Relaxed structures: Rh(111) on ZrSiO4(100) (zircon structure)

The metal film is strained to fit the substrate, and the learned potential PET-MAD placed it. DFT then relaxed the substrate's upper half and the film's two nearest planes, with the rest of the film rigid.

The substrate's slab alone (48 O, 12 Si and 12 Zr atoms), relaxed in r2SCAN+rVV10:
72
Lattice="0 6.6074 0 -11.9649 0 0 0 0 28.6958" pbc="T T F"
O -9.466 1.651 5.501
O -3.484 1.651 5.501
O -8.482 4.954 5.5
O -2.5 4.954 5.5
O -7.122 0.46 6.547
O -1.139 0.46 6.547
O -7.123 2.841 6.546
O -1.14 2.841 6.546
O -10.825 3.763 6.546
O -4.843 3.763 6.546
O -10.824 6.144 6.547
O -4.841 6.144 6.547
Si -8.261 1.65 6.563
Si -2.278 1.65 6.563
Si -9.686 4.953 6.563
Si -3.704 4.953 6.563
Zr -11.146 1.65 6.723
Zr -5.164 1.65 6.723
Zr -6.802 4.954 6.722
Zr -0.82 4.954 6.722
O -9.242 1.651 7.91
O -3.259 1.651 7.91
O -8.704 4.954 7.909
O -2.721 4.954 7.909
O -11.629 1.653 8.768
O -5.646 1.653 8.768
O -6.319 4.955 8.768
O -0.337 4.955 8.768
O -7.801 0.434 9.986
O -1.819 0.434 9.986
Zr -9.722 1.652 9.986
Si -6.73 1.652 9.986
Zr -3.739 1.652 9.986
Si -0.748 1.652 9.986
O -7.801 2.87 9.986
O -1.819 2.87 9.986
O -10.146 3.737 9.986
O -4.164 3.737 9.986
Si -11.217 4.956 9.986
Zr -8.226 4.956 9.986
Si -5.235 4.956 9.986
Zr -2.244 4.956 9.986
O -10.146 6.174 9.986
O -4.164 6.174 9.986
O -11.627 1.652 11.204
O -5.645 1.652 11.204
O -6.32 4.956 11.204
O -0.338 4.956 11.204
O -9.241 1.651 12.06
O -3.259 1.651 12.06
O -8.706 4.956 12.06
O -2.724 4.956 12.06
Zr -11.146 1.65 13.249
Zr -5.164 1.65 13.249
Zr -6.801 4.953 13.25
Zr -0.818 4.953 13.25
O -7.123 0.46 13.425
O -1.14 0.46 13.425
Si -8.261 1.65 13.406
Si -2.278 1.65 13.406
O -7.122 2.841 13.423
O -1.14 2.841 13.423
O -10.826 3.764 13.422
O -4.843 3.764 13.422
Si -9.686 4.953 13.407
Si -3.704 4.953 13.407
O -10.823 6.144 13.424
O -4.841 6.144 13.424
O -9.466 1.649 14.469
O -3.484 1.649 14.469
O -8.48 4.951 14.47
O -2.498 4.951 14.47

The strained film alone (56 Rh atoms), relaxed in r2SCAN+rVV10:
56
Lattice="0 6.6074 0 -11.9649 0 0 0 0 28.6958" pbc="T T F"
Rh -4.19 0.184 16.636
Rh -6.754 0.656 16.636
Rh -9.318 1.128 16.636
Rh -11.882 1.6 16.636
Rh -2.481 2.072 16.636
Rh -5.045 2.544 16.636
Rh -7.609 3.016 16.636
Rh -10.173 3.488 16.636
Rh -0.771 3.96 16.636
Rh -3.335 4.431 16.636
Rh -5.899 4.903 16.636
Rh -8.463 5.375 16.636
Rh -11.027 5.847 16.636
Rh -1.626 6.319 16.636
Rh -8.168 0.207 18.864
Rh -10.732 0.679 18.864
Rh -1.331 1.151 18.864
Rh -3.895 1.623 18.864
Rh -6.459 2.095 18.864
Rh -9.023 2.567 18.864
Rh -11.587 3.039 18.864
Rh -2.185 3.511 18.864
Rh -4.749 3.983 18.864
Rh -7.313 4.455 18.864
Rh -9.877 4.927 18.864
Rh -0.476 5.399 18.864
Rh -3.04 5.871 18.864
Rh -5.604 6.343 18.864
Rh -0.182 0.233 21.094
Rh -2.746 0.705 21.094
Rh -5.31 1.177 21.094
Rh -7.874 1.648 21.094
Rh -10.438 2.12 21.094
Rh -1.037 2.592 21.094
Rh -3.601 3.064 21.094
Rh -6.164 3.536 21.094
Rh -8.728 4.008 21.094
Rh -11.292 4.48 21.094
Rh -1.891 4.952 21.094
Rh -4.455 5.424 21.094
Rh -7.019 5.896 21.094
Rh -9.583 6.368 21.094
Rh -4.17 0.233 23.281
Rh -6.734 0.705 23.281
Rh -9.298 1.177 23.281
Rh -11.862 1.648 23.281
Rh -2.461 2.12 23.281
Rh -5.025 2.592 23.281
Rh -7.589 3.064 23.281
Rh -10.153 3.536 23.281
Rh -0.752 4.008 23.281
Rh -3.316 4.48 23.281
Rh -5.88 4.952 23.281
Rh -8.444 5.424 23.281
Rh -11.007 5.896 23.281
Rh -1.606 6.368 23.281
